Relaxed structures: Pnna BiTaO4(110) on P3221 SiO2(01-11)

1 cell of BiTaO4(110) on 2 of SiO2(01-11), with [001] along [2-1-10]; the film is strained by +4.9% and −1.8% in the plane and −1.0% along its normal. The learned potential PET-MAD placed the film on the substrate, for up to three pairs of terminations. DFT then relaxed up to 6 Å on each side of the interface, with the rest of the substrate held and the rest of the film rigid, and the same atoms of each slab alone.

The interface (16 Bi, 136 O, 36 Si and 16 Ta atoms), relaxed in r2SCAN+rVV10:
204
Lattice="4.874 0 0 0 13.6808 0 0 0 53.76" pbc="T T F"
O 3.545 5.478 6.953
O 1.108 12.318 6.953
O 1.809 3.472 7.752
O 4.245 10.313 7.752
Si 2.731 4.816 8.067
Si 0.294 11.656 8.067
O 4.761 1.616 8.217
O 2.324 8.456 8.217
Si 1.31 2.265 8.637
Si 3.747 9.106 8.637
O 2.303 0.99 8.765
O 4.74 7.83 8.765
Si 3.807 0.562 8.922
O 1.646 5.864 8.856
Si 1.37 7.403 8.922
O 4.083 12.705 8.856
O 3.58 4.306 9.425
O 1.143 11.146 9.425
O 1.1 2.708 10.198
O 3.537 9.549 10.198
O 4.152 0.84 10.868
O 1.715 7.68 10.868
Si 3.594 4.703 10.956
Si 1.157 11.543 10.956
O 4.586 5.973 11.24
O 2.149 12.813 11.24
Si 0.173 2.236 11.39
Si 2.61 9.077 11.39
O 2.179 5.136 11.591
O 4.616 11.976 11.591
O 4.017 3.386 11.819
Si 1.16 6.329 11.81
O 1.58 10.226 11.819
Si 3.597 13.17 11.81
O 1.107 1.922 12.645
O 3.544 8.762 12.645
O 1.107 6.646 13.386
O 3.544 13.487 13.386
Si 1.132 2.183 14.241
Si 3.569 9.024 14.241
O 4.112 5.115 14.389
O 1.675 11.955 14.389
O 2.092 3.444 14.561
O 4.529 10.285 14.561
Si 0.173 6.402 14.676
Si 2.61 13.242 14.676
O 4.529 2.519 14.791
O 2.092 9.36 14.791
O 1.675 0.849 14.964
O 4.112 7.689 14.964
Si 3.569 3.78 15.112
Si 1.132 10.621 15.112
O 1.107 6.158 15.967
O 3.544 12.998 15.967
O 3.544 4.042 16.707
O 1.107 10.882 16.707
Si 1.132 6.419 17.562
Si 3.569 13.259 17.562
O 1.675 2.51 17.711
O 4.112 9.351 17.711
O 4.529 0.84 17.883
O 2.092 7.68 17.883
Si 2.61 3.797 17.998
Si 0.173 10.638 17.998
O 4.529 6.755 18.113
O 2.092 13.595 18.113
O 1.675 5.085 18.285
O 4.112 11.925 18.285
Si 1.132 1.176 18.433
Si 3.569 8.016 18.433
O 3.544 3.553 19.288
O 1.107 10.393 19.288
O 1.107 1.437 20.029
O 3.544 8.277 20.029
O 1.661 6.771 20.795
Si 3.572 3.843 20.876
Si 1.136 10.659 20.888
O 4.531 5.116 21.096
O 2.098 11.916 21.235
O 4.121 13.588 21.198
Si 2.57 8.02 21.281
Si 0.193 1.21 21.357
O 2.098 4.202 21.437
O 4.528 10.983 21.423
O 4.144 2.514 21.575
Si 1.127 5.494 21.615
O 1.666 9.318 21.603
Si 3.569 12.21 21.845
O 3.409 7.685 22.612
O 1.123 1.011 22.662
O 1.081 5.994 23.144
O 3.516 12.305 23.458
O 4.249 4.223 23.956
O 3.1 1.843 24.109
Si 1.646 1.163 24.175
Si 3.502 7.953 24.205
Si 0.291 5.494 24.459
O 4.505 9.181 24.46
O 1.536 10.873 24.54
Si 4.073 2.89 24.827
Si 2.605 12.065 24.784
O 4.096 6.63 24.939
O 2.077 8.286 24.883
O 1.711 13.43 24.948
O 0.678 2.159 25.039
Si 1.03 9.489 25.214
O 1.324 5.015 25.553
O 3.392 11.671 26.117
O 3.711 3.218 26.365
O 4.32 0.553 26.812
O 0.799 9.631 26.81
Bi 2.308 5.466 27.348
Ta 0.128 2.136 27.471
O 0.944 7.048 27.507
Bi 4.817 12.257 27.495
O 1.736 1.236 28.068
O 0.995 3.914 28.057
Ta 0.259 8.519 28.429
O 4.18 10.307 28.767
O 4.135 2.119 29.099
O 3.676 7.546 29.085
O 3.435 12.898 29.079
Ta 2.626 0.906 29.72
O 1.901 5.727 29.91
O 1.386 8.642 29.888
Bi 0.447 4.202 30.227
Bi 2.843 10.934 30.245
O 1.897 2.595 30.587
O 1.307 13.488 30.587
Ta 2.696 7.214 30.856
O 3.71 0.771 31.422
O 3.481 9.045 31.414
O 4.043 6.156 31.642
O 4.382 11.601 31.581
Ta 0.221 13.379 32.182
O 1.049 4.344 32.444
O 1.515 7.184 32.357
Bi 2.555 2.835 32.761
Bi 0.12 9.674 32.757
O 1.058 1.31 33.086
O 1.504 12.149 33.173
Ta 0.253 5.946 33.393
O 4.023 13.232 33.847
O 4.36 7.741 33.947
O 3.47 10.328 34.087
O 3.793 4.834 34.185
Ta 2.7 12.121 34.651
O 1.436 5.907 34.874
O 1.906 3.067 34.957
Bi 0.397 1.559 35.277
Bi 2.834 8.4 35.274
O 1.893 0.031 35.6
O 1.447 10.866 35.685
Ta 2.701 4.666 35.907
O 3.802 11.952 36.361
O 3.468 6.461 36.461
O 4.358 9.05 36.605
O 4.034 3.556 36.701
Ta 0.255 10.844 37.166
O 1.515 4.628 37.387
O 1.049 1.789 37.474
Bi 2.555 0.28 37.79
Bi 0.12 7.119 37.787
O 1.058 12.436 38.116
O 1.504 9.594 38.203
Ta 0.253 3.391 38.423
O 4.023 10.677 38.877
O 4.36 5.186 38.977
O 3.47 7.773 39.117
O 3.793 2.279 39.215
Ta 2.7 9.566 39.681
O 1.436 3.352 39.904
O 1.906 0.512 39.987
Bi 2.834 5.845 40.304
Bi 0.397 12.684 40.307
O 1.893 11.156 40.63
O 1.447 8.31 40.715
Ta 2.701 2.111 40.937
O 3.789 9.369 41.413
O 3.464 3.828 41.551
O 4.347 6.42 41.659
O 3.989 0.936 41.779
Ta 0.195 8.195 42.187
O 1.469 2.042 42.401
O 1.113 12.873 42.447
Bi 2.529 11.277 42.824
O 1.676 6.869 42.897
Bi 0.122 4.583 42.974
O 1.075 9.777 43.183
Ta 0.332 0.788 43.374
O 4.286 8.008 43.979
O 4.277 2.285 44.254
O 3.575 5.157 44.288
O 4.104 13.092 44.293
Ta 2.437 6.688 44.586
O 1.672 0.74 44.769
O 1.932 11.482 45.087
O 1.231 5.601 45.33
Bi 0.524 9.585 45.322
Bi 2.674 2.392 45.616
O 2.135 8.31 45.626
Ta 3.162 12.771 45.873
O 3.313 0.796 46.781
O 4.229 11.715 46.795

The strained slab of Pnna BiTaO4(110) alone (16 Bi, 64 O and 16 Ta atoms), relaxed in r2SCAN+rVV10:
96
Lattice="4.874 0 0 0 13.6808 0 0 0 33.6" pbc="T T F"
O 4.509 1.026 6.557
O 3.541 3.776 6.624
Ta 4.657 2.716 7.495
O 0.855 7.217 7.691
Bi 0.286 13.122 7.752
Bi 2.435 5.884 8.012
O 1.009 4.044 8.247
O 1.792 9.913 8.193
O 1.281 1.112 8.57
Ta 0.503 8.772 8.796
O 4.304 10.362 9.022
O 3.747 2.385 9.087
O 3.513 13.19 9.066
O 3.564 7.537 9.351
Ta 2.613 1.007 10
O 1.901 5.727 10.141
Bi 2.768 10.849 10.232
Bi 0.43 4.216 10.519
O 1.226 8.569 10.481
O 1.838 2.621 10.885
O 1.445 13.42 10.905
Ta 2.773 7.29 11.163
O 3.812 0.843 11.57
O 3.475 9.065 11.666
O 4.357 11.632 11.791
O 4.057 6.111 11.901
Ta 0.224 13.301 12.401
O 1.524 7.177 12.621
O 1.059 4.337 12.708
Bi 2.565 2.828 13.024
Bi 0.13 9.667 13.021
O 1.067 1.303 13.35
O 1.514 12.142 13.437
Ta 0.262 5.939 13.657
O 4.033 13.225 14.111
O 4.37 7.734 14.211
O 3.802 4.827 14.449
O 3.479 10.321 14.351
Ta 2.709 12.114 14.914
O 1.446 5.9 15.138
O 1.916 3.06 15.22
Bi 0.407 1.552 15.541
Bi 2.843 8.393 15.538
O 1.903 0.024 15.864
O 1.456 10.859 15.949
Ta 2.711 4.659 16.171
O 3.812 11.945 16.625
O 3.477 6.454 16.725
O 4.368 9.043 16.869
O 4.044 3.549 16.965
Ta 0.265 10.837 17.429
O 1.059 1.782 17.738
O 1.524 4.622 17.651
Bi 2.565 0.273 18.054
Bi 0.13 7.112 18.05
O 1.067 12.429 18.379
O 1.514 9.587 18.467
Ta 0.262 3.384 18.687
O 4.033 10.67 19.141
O 4.37 5.179 19.241
O 3.479 7.766 19.38
O 3.802 2.272 19.478
Ta 2.709 9.559 19.944
O 1.446 3.345 20.168
O 1.916 0.505 20.25
Bi 2.843 5.838 20.568
Bi 0.407 12.678 20.571
O 1.903 11.149 20.894
O 1.456 8.304 20.979
Ta 2.711 2.104 21.201
O 3.799 9.362 21.677
O 3.474 3.821 21.815
O 4.356 6.413 21.923
O 3.998 0.93 22.043
Ta 0.204 8.188 22.451
O 1.478 2.036 22.664
O 1.123 12.866 22.711
Bi 2.539 11.27 23.088
Bi 0.132 4.576 23.238
O 1.685 6.862 23.16
O 1.085 9.77 23.447
Ta 0.342 0.781 23.637
O 4.295 8.001 24.243
O 4.286 2.278 24.518
O 3.585 5.15 24.552
O 4.113 13.085 24.557
Ta 2.446 6.681 24.85
O 1.682 0.733 25.033
O 1.941 11.475 25.351
O 1.241 5.594 25.594
Bi 0.534 9.578 25.586
Bi 2.684 2.385 25.88
O 2.144 8.303 25.889
Ta 3.172 12.764 26.137
O 3.323 0.789 27.045
O 4.239 11.708 27.059

The interface (16 Bi, 136 O, 36 Si and 16 Ta atoms), relaxed in r2SCAN+rVV10:
204
Lattice="4.874 0 0 0 13.6808 0 0 0 56" pbc="T T F"
O 3.545 5.478 7.542
O 1.108 12.318 7.542
O 1.809 3.472 8.341
O 4.245 10.313 8.341
Si 2.731 4.816 8.656
Si 0.294 11.656 8.656
O 4.761 1.616 8.806
O 2.324 8.456 8.806
Si 1.31 2.265 9.226
Si 3.747 9.106 9.226
O 2.303 0.99 9.355
O 1.646 5.864 9.445
O 4.74 7.83 9.355
O 4.083 12.705 9.445
Si 3.807 0.562 9.512
Si 1.37 7.403 9.512
O 3.58 4.306 10.014
O 1.143 11.146 10.014
O 1.1 2.708 10.787
O 3.537 9.549 10.787
O 4.152 0.84 11.457
Si 3.594 4.703 11.545
O 1.715 7.68 11.457
Si 1.157 11.543 11.545
O 4.586 5.973 11.829
O 2.149 12.813 11.829
Si 0.173 2.236 11.979
Si 2.61 9.077 11.979
O 2.179 5.136 12.18
O 4.616 11.976 12.18
O 4.017 3.386 12.408
Si 1.16 6.329 12.4
O 1.58 10.226 12.408
Si 3.597 13.17 12.4
O 1.107 1.922 13.235
O 3.544 8.762 13.235
O 1.107 6.646 13.975
O 3.544 13.487 13.975
Si 1.132 2.183 14.83
Si 3.569 9.024 14.83
O 4.112 5.115 14.979
O 1.675 11.955 14.979
O 2.092 3.444 15.151
O 4.529 10.285 15.151
Si 0.173 6.402 15.266
Si 2.61 13.242 15.266
O 4.529 2.519 15.381
O 2.092 9.36 15.381
O 1.675 0.849 15.553
O 4.112 7.689 15.553
Si 3.569 3.78 15.701
Si 1.132 10.621 15.701
O 1.107 6.158 16.556
O 3.544 12.998 16.556
O 3.544 4.042 17.297
O 1.107 10.882 17.297
Si 1.132 6.419 18.152
Si 3.569 13.259 18.152
O 1.675 2.51 18.3
O 4.112 9.351 18.3
O 4.529 0.84 18.472
O 2.092 7.68 18.472
Si 2.61 3.797 18.587
Si 0.173 10.638 18.587
O 4.529 6.755 18.703
O 2.092 13.595 18.703
O 1.675 5.085 18.875
O 4.112 11.925 18.875
Si 1.132 1.176 19.023
Si 3.569 8.016 19.023
O 3.544 3.553 19.878
O 1.107 10.393 19.878
O 1.107 1.437 20.619
O 3.544 8.277 20.619
Si 3.692 3.88 21.474
Si 1.13 10.693 21.465
O 4.71 5.12 21.763
O 2.071 11.964 21.793
O 4.055 13.628 21.773
Si 0.197 1.194 21.916
O 4.507 11.016 21.948
Si 2.746 8.168 22.031
O 2.255 4.228 22.108
O 1.875 6.807 22.112
O 4.249 2.551 22.199
O 1.703 9.388 22.198
Si 3.543 12.23 22.404
Si 1.232 5.393 22.562
O 1.258 0.869 23.066
O 3.83 8.295 23.234
O 3.539 12.213 24.017
O 0.987 5.349 24.163
Si 1.496 1.36 24.569
O 2.563 2.566 24.586
Si 3.692 8.255 24.851
O 0.128 1.892 25.171
O 2.171 8.608 25.237
O 3.94 6.753 25.31
O 1.985 0.081 25.398
Si 2.708 12.333 25.405
Si 0.143 5.577 25.539
O 1.562 11.178 25.482
Si 3.749 2.73 25.674
O 4.626 9.301 25.678
O 4.075 4.292 25.854
Si 1.285 9.69 26.02
O 3.631 12.162 26.701
O 1.032 6.03 26.799
O 3.2 2.029 27.011
O 1.635 9.614 27.64
O 0.62 0.632 27.712
O 1.002 3.469 27.817
Ta 1.862 1.865 28.342
Bi 1.869 5.189 28.528
Bi 4.439 12.725 28.505
O 2.89 0.309 29.233
O 3.123 3.151 29.425
Ta 1.727 9.281 29.529
O 1.017 7.596 29.827
O 0.863 1.975 30.119
O 0.322 4.939 30.111
O 0.735 10.608 30.252
O 3.274 9.348 30.538
Ta 4.402 3.151 30.778
O 3.535 12.1 31.056
Bi 2.138 0.001 31.329
Bi 4.529 6.68 31.313
O 3.558 1.603 31.745
O 3.206 4.489 31.824
Ta 4.376 10.658 31.988
O 0.328 8.849 32.445
O 0.619 3.371 32.493
O 1.193 6.247 32.663
O 0.816 11.728 32.782
Ta 1.966 4.447 33.271
O 3.197 10.672 33.472
O 2.732 13.511 33.559
Bi 4.238 1.34 33.875
Bi 1.803 8.181 33.872
O 2.74 2.864 34.201
O 3.187 5.706 34.288
Ta 1.935 11.909 34.508
O 0.832 4.624 34.962
O 1.169 10.114 35.062
O 0.279 7.527 35.202
O 0.601 13.021 35.3
Ta 4.383 5.734 35.766
O 3.119 11.948 35.989
O 3.589 1.108 36.072
Bi 2.08 2.616 36.392
Bi 4.516 9.455 36.389
O 3.576 4.144 36.715
O 3.129 6.99 36.8
Ta 4.384 13.189 37.022
O 0.611 5.903 37.476
O 0.276 11.394 37.576
O 1.167 8.806 37.72
O 0.843 0.618 37.816
Ta 1.938 7.011 38.281
O 3.197 13.227 38.502
O 2.732 2.385 38.589
Bi 4.238 3.895 38.905
Bi 1.803 10.736 38.902
O 2.74 5.42 39.23
O 3.187 8.261 39.318
Ta 1.935 0.784 39.538
O 0.832 7.179 39.992
O 1.169 12.669 40.092
O 0.279 10.082 40.231
O 0.601 1.895 40.33
Ta 4.383 8.289 40.795
O 3.119 0.822 41.019
O 3.589 3.663 41.101
Bi 2.08 5.171 41.422
Bi 4.516 12.011 41.419
O 3.576 6.699 41.745
O 3.129 9.545 41.83
Ta 4.384 2.064 42.052
O 0.639 8.439 42.492
O 0.244 0.288 42.642
O 0.874 3.171 42.853
O 1.034 11.386 42.876
Ta 1.965 9.512 43.348
O 3.235 2.102 43.559
O 2.807 4.948 43.575
Bi 4.267 6.6 43.964
Bi 1.73 13.275 44.004
O 2.887 8.13 44.235
O 3.085 11.007 44.273
Ta 1.995 3.426 44.489
O 0.794 9.542 45.027
O 1.117 1.712 45.21
O 0.747 4.536 45.365
Ta 4.476 10.875 45.539
O 0.406 12.634 45.541
O 3.304 3.355 45.989
O 3.528 6.112 46.012
Bi 4.385 1.573 46.522
Ta 4.641 4.746 47.114
O 3.78 10.449 47.097
O 0.904 6.163 47.621
Bi 2.717 7.097 47.668
O 0.348 3.039 47.755
O 3.389 5.281 48.446

The strained slab of Pnna BiTaO4(110) alone (16 Bi, 64 O and 16 Ta atoms), relaxed in r2SCAN+rVV10:
96
Lattice="4.874 0 0 0 13.6808 0 0 0 35.84" pbc="T T F"
O 2.938 1.254 7.125
O 1.119 3.523 7.834
Bi 3.635 13.12 7.943
O 0.563 0.392 8.001
Ta 1.719 1.823 8.459
O 2.519 9.768 8.477
Bi 1.946 4.979 9.098
O 2.825 0.455 9.584
O 3.023 3.182 9.59
O 1.058 7.572 10.029
Ta 1.829 9.349 10.036
O 0.705 2.025 10.214
O 0.3 4.853 10.371
O 0.649 10.699 10.536
Ta 4.339 3.108 11.1
O 3.242 9.219 11.288
O 3.416 12.089 11.321
Bi 4.592 6.946 11.562
Bi 2.043 13.625 11.606
O 3.505 1.594 12.012
O 3.063 4.457 11.992
Ta 4.348 10.719 12.213
O 0.561 3.383 12.728
O 0.429 8.839 12.668
O 1.189 6.258 12.94
O 0.807 11.785 13.067
Ta 1.952 4.486 13.529
O 3.195 10.68 13.74
O 2.73 13.519 13.827
Bi 4.236 1.348 14.143
Bi 1.801 8.189 14.14
O 2.738 2.872 14.469
O 3.185 5.714 14.556
Ta 1.933 11.917 14.776
O 0.83 4.631 15.23
O 1.167 10.122 15.33
O 0.276 7.535 15.47
O 0.599 13.029 15.568
Ta 4.38 5.742 16.034
O 3.587 1.116 16.34
O 3.116 11.956 16.257
Bi 2.078 2.624 16.66
Bi 4.514 9.463 16.657
O 3.574 4.152 16.983
O 3.127 6.998 17.068
Ta 4.381 13.197 17.29
O 0.608 5.911 17.744
O 0.274 11.402 17.844
O 1.165 8.814 17.988
O 0.841 0.626 18.084
Ta 1.936 7.019 18.549
O 3.195 13.235 18.77
O 2.73 2.393 18.857
Bi 4.236 3.903 19.173
Bi 1.801 10.744 19.17
O 2.738 5.428 19.498
O 3.185 8.269 19.586
Ta 1.933 0.792 19.806
O 0.83 7.187 20.26
O 1.167 12.677 20.36
O 0.276 10.09 20.5
O 0.599 1.903 20.598
Ta 4.38 8.297 21.063
O 3.116 0.83 21.287
O 3.587 3.671 21.37
Bi 2.078 5.179 21.69
Bi 4.514 12.018 21.687
O 3.574 6.707 22.013
O 3.127 9.553 22.098
Ta 4.381 2.071 22.32
O 0.637 8.447 22.76
O 0.242 0.296 22.91
O 0.872 3.179 23.121
O 1.032 11.394 23.144
Ta 1.963 9.52 23.616
O 3.233 2.11 23.827
O 2.805 4.956 23.843
Bi 4.265 6.608 24.233
Bi 1.728 13.283 24.272
O 2.885 8.138 24.503
O 3.083 11.015 24.541
Ta 1.993 3.434 24.758
O 0.792 9.55 25.295
O 1.114 1.72 25.478
O 0.745 4.544 25.633
Ta 4.474 10.883 25.807
O 0.404 12.642 25.809
O 3.302 3.363 26.257
O 3.526 6.12 26.28
Bi 4.383 1.581 26.791
Ta 4.639 4.754 27.382
O 3.778 10.457 27.365
O 0.901 6.171 27.889
Bi 2.715 7.105 27.936
O 0.345 3.047 28.023
O 3.387 5.289 28.714
